Relaxed crystal structures

SrLaSnSbO7 (Imma), relaxed in r2SCAN:
{"group": "Imma", "cell": {"a": 7.574, "b": 7.495, "c": 10.691}, "sites": [["Sn", "4a", 0, 0, 0], ["Sr", "4b", 0, 0, 0.5], ["Sb", "4c", 0.25, 0.25, 0.25], ["La", "4d", 0.25, 0.25, 0.75], ["O", "4e", 0, 0.25, 0.9211], ["O", "4e", 0, 0.25, 0.3173], ["O", "4e", 0, 0.25, 0.6334], ["O", "16j", 0.2013, 0.0552, 0.1278]]}

NaLaSb2O7 (Imma), relaxed in r2SCAN:
{"group": "Imma", "cell": {"a": 7.419, "b": 7.436, "c": 10.417}, "sites": [["Sb", "4a", 0, 0, 0], ["Na", "4b", 0, 0, 0.5], ["Sb", "4c", 0.25, 0.25, 0.25], ["La", "4d", 0.25, 0.25, 0.75], ["O", "4e", 0, 0.25, 0.9289], ["O", "4e", 0, 0.25, 0.3182], ["O", "4e", 0, 0.25, 0.6308], ["O", "16j", 0.1927, 0.0531, 0.1257]]}

LaAgTa2O7 (Imma), relaxed in r2SCAN:
{"group": "Imma", "cell": {"a": 7.597, "b": 7.422, "c": 10.462}, "sites": [["Ta", "4a", 0, 0, 0], ["Ag", "4b", 0, 0, 0.5], ["Ta", "4c", 0.25, 0.25, 0.25], ["La", "4d", 0.25, 0.25, 0.75], ["O", "4e", 0, 0.25, 0.9302], ["O", "4e", 0, 0.25, 0.3066], ["O", "4e", 0, 0.25, 0.6283], ["O", "16j", 0.1823, 0.0564, 0.128]]}

Na2LaO(PO4) (Pna21), relaxed in PBEsol:
{"group": "Pna2_1", "cell": {"a": 9.997, "b": 7.025, "c": 7.003}, "sites": [["La", "4a", 0.0089, 0.9302, 0.68], ["Na", "4a", 0.0208, 0.5694, 0.1942], ["Na", "4a", 0.2791, 0.7831, -0.0226], ["P", "4a", 0.2495, 0.7659, 0.4566], ["O", "4a", 0.0507, 0.824, 0.9824], ["O", "4a", 0.3277, 0.81, 0.644], ["O", "4a", 0.3499, 0.7016, 0.3015], ["O", "4a", 0.1763, 0.9516, 0.3954], ["O", "4a", 0.1386, 0.617, 0.4984]]}

NaLa2Sb3O11 (Pn-3), relaxed in r2SCAN:
{"group": "Pn-3", "origin": 2, "cell": {"a": 9.584}, "sites": [["La", "8e", 0.3804, 0.3804, 0.3804], ["Na", "4b", 0, 0, 0], ["Sb", "12g", 0.4094, 0.75, 0.25], ["O", "8e", 0.1452, 0.1452, 0.1452], ["O", "12f", 0.6152, 0.25, 0.25], ["O", "24h", 0.5911, 0.2543, 0.5396]]}

Sr2LaSb3O11 (Pn-3), relaxed in r2SCAN:
{"group": "Pn-3", "origin": 2, "cell": {"a": 9.739}, "sites": [["Sr", "8e", 0.3784, 0.3784, 0.3784], ["La", "4b", 0, 0, 0], ["Sb", "12g", 0.4049, 0.75, 0.25], ["O", "8e", 0.1334, 0.1334, 0.1334], ["O", "12f", 0.617, 0.25, 0.25], ["O", "24h", 0.5972, 0.2507, 0.5401]]}

KLa2Sb3O11 (Pn-3), relaxed in r2SCAN:
{"group": "Pn-3", "origin": 2, "cell": {"a": 9.684}, "sites": [["La", "8e", 0.3797, 0.3797, 0.3797], ["K", "4b", 0, 0, 0], ["Sb", "12g", 0.4082, 0.75, 0.25], ["O", "8e", 0.1489, 0.1489, 0.1489], ["O", "12f", 0.6159, 0.25, 0.25], ["O", "24h", 0.5948, 0.2586, 0.5401]]}

La2AgSb3O11 (Pn-3), relaxed in PBEsol:
{"group": "Pn-3", "origin": 2, "cell": {"a": 9.588}, "sites": [["La", "8e", 0.3809, 0.3809, 0.3809], ["Ag", "4b", 0, 0, 0], ["Sb", "12g", 0.4095, 0.75, 0.25], ["O", "8e", 0.1454, 0.1454, 0.1454], ["O", "12f", 0.6136, 0.25, 0.25], ["O", "24h", 0.5894, 0.2593, 0.5388]]}

NaLaBiSb3O11 (P23), relaxed in r2SCAN:
{"group": "P23", "cell": {"a": 9.555}, "sites": [["La", "4e", 0.1313, 0.1313, 0.1313], ["Bi", "4e", 0.3743, 0.3743, 0.3743], ["Na", "4e", 0.7545, 0.7545, 0.7545], ["Sb", "6h", 0.1599, 0.5, 0], ["Sb", "6g", 0.3396, 0, 0.5], ["O", "4e", 0.8951, 0.8951, 0.8951], ["O", "4e", 0.602, 0.602, 0.602], ["O", "6f", 0.365, 0, 0], ["O", "6i", 0.1366, 0.5, 0.5], ["O", "12j", 0.3407, 0.0036, 0.2901], ["O", "12j", 0.1599, 0.5, 0.2104]]}

LaAgBiSb3O11 (P23), relaxed in r2SCAN:
{"group": "P23", "cell": {"a": 9.585}, "sites": [["La", "4e", 0.1323, 0.1323, 0.1323], ["Bi", "4e", 0.3742, 0.3742, 0.3742], ["Ag", "4e", 0.7558, 0.7558, 0.7558], ["Sb", "6h", 0.1594, 0.5, 0], ["Sb", "6g", 0.3402, 0, 0.5], ["O", "4e", 0.8959, 0.8959, 0.8959], ["O", "4e", 0.6018, 0.6018, 0.6018], ["O", "6f", 0.3649, 0, 0], ["O", "6i", 0.1364, 0.5, 0.5], ["O", "12j", 0.3424, 0.0086, 0.2904], ["O", "12j", 0.1584, 0.4961, 0.2101]]}

KLaBiSb3O11 (P23), relaxed in r2SCAN+U:
{"group": "P23", "cell": {"a": 9.658}, "sites": [["La", "4e", 0.1305, 0.1305, 0.1305], ["Bi", "4e", 0.375, 0.375, 0.375], ["K", "4e", 0.751, 0.751, 0.751], ["Sb", "6h", 0.1585, 0.5, 0], ["Sb", "6g", 0.3409, 0, 0.5], ["O", "4e", 0.8987, 0.8987, 0.8987], ["O", "4e", 0.5988, 0.5988, 0.5988], ["O", "6f", 0.3656, 0, 0], ["O", "6i", 0.136, 0.5, 0.5], ["O", "12j", 0.3448, 0.007, 0.2907], ["O", "12j", 0.1556, 0.4938, 0.2097]]}

La2Ag2Bi2Ta3Sb3O22 (P23), relaxed in r2SCAN:
{"group": "P23", "cell": {"a": 9.609}, "sites": [["La", "4e", 0.1323, 0.1323, 0.1323], ["Bi", "4e", 0.3743, 0.3743, 0.3743], ["Ag", "4e", 0.7565, 0.7565, 0.7565], ["Ta", "6h", 0.1589, 0.5, 0], ["Sb", "6g", 0.341, 0, 0.5], ["O", "4e", 0.896, 0.896, 0.896], ["O", "4e", 0.6015, 0.6015, 0.6015], ["O", "6f", 0.3668, 0, 0], ["O", "6i", 0.137, 0.5, 0.5], ["O", "12j", 0.3457, 0.0102, 0.2925], ["O", "12j", 0.1544, 0.4984, 0.2086]]}

K2LaSb3O10 (P23), relaxed in r2SCAN+U:
{"group": "P23", "cell": {"a": 9.65}, "sites": [["La", "4e", 0.13, 0.13, 0.13], ["K", "4e", 0.3451, 0.3451, 0.3451], ["K", "4e", 0.7468, 0.7468, 0.7468], ["Sb", "6h", 0.1579, 0.5, 0], ["Sb", "6g", 0.342, 0, 0.5], ["O", "4e", 0.8976, 0.8976, 0.8976], ["O", "6f", 0.365, 0, 0], ["O", "6i", 0.1368, 0.5, 0.5], ["O", "12j", 0.3441, 0.0084, 0.29], ["O", "12j", 0.1547, 0.4962, 0.2093]]}

K2LaSb3O10 (P23), relaxed in r2SCAN:
{"group": "P23", "cell": {"a": 9.65}, "sites": [["La", "4e", 0.13, 0.13, 0.13], ["K", "4e", 0.3451, 0.3451, 0.3451], ["K", "4e", 0.7468, 0.7468, 0.7468], ["Sb", "6h", 0.1579, 0.5, 0], ["Sb", "6g", 0.342, 0, 0.5], ["O", "4e", 0.8976, 0.8976, 0.8976], ["O", "6f", 0.365, 0, 0], ["O", "6i", 0.1368, 0.5, 0.5], ["O", "12j", 0.3441, 0.0084, 0.29], ["O", "12j", 0.1547, 0.4962, 0.2093]]}

K2LaSb3O10 (Pnn2), relaxed in r2SCAN:
{"group": "Pnn2", "cell": {"a": 9.648, "b": 9.623, "c": 9.652}, "sites": [["La", "4c", 0.1227, 0.1272, 0.135], ["K", "4c", 0.1567, 0.846, 0.8429], ["K", "4c", 0.2475, 0.7515, 0.2405], ["Sb", "4c", 0.1577, 0.5017, -0.0071], ["Sb", "4c", -0.0017, 0.1585, 0.4973], ["Sb", "2b", 0, 0.5, 0.65], ["Sb", "2b", 0, 0.5, 0.3343], ["O", "4c", 0.9047, 0.0934, 0.091], ["O", "4c", 0.3648, 0.0115, -0.0087], ["O", "4c", 0.0046, 0.3635, -0.0091], ["O", "2a", 0, 0, 0.3596], ["O", "2a", 0, 0, 0.6316], ["O", "4c", 0.343, 0.0102, 0.2822], ["O", "4c", 0.3464, 0.999, 0.7013], ["O", "4c", 0.2881, 0.3399, 0.0003], ["O", "4c", 0.2935, 0.6508, 0.9881], ["O", "4c", 0.0122, 0.2878, 0.3376], ["O", "4c", -0.0018, 0.7084, 0.6498]]}

K2LaSb3O10 (I41/amd), relaxed in r2SCAN:
{"group": "I4_1/amd", "origin": 2, "cell": {"a": 7.473, "c": 31.567}, "sites": [["Sb", "8c", 0, 0, 0], ["Sb", "16h", 0, -0.0015, 0.334], ["La", "8d", 0, 0, 0.5], ["K", "16h", 0, -0.0098, 0.1642], ["O", "8e", 0, 0.25, 0.2121], ["O", "8e", 0, 0.25, 0.3095], ["O", "8e", 0, 0.25, 0.6451], ["O", "8e", 0, 0.25, 0.9774], ["O", "32i", 0.1965, 0.0589, 0.041], ["O", "16g", 0.6915, 0.9415, 0.875]]}

KSbO3 (Fd-3m), relaxed in r2SCAN:
{"group": "Fd-3m", "origin": 2, "cell": {"a": 10.491}, "sites": [["Sb", "16c", 0, 0, 0], ["K", "16d", 0.5, 0.5, 0.5], ["O", "48f", 0.3194, 0.125, 0.125]]}
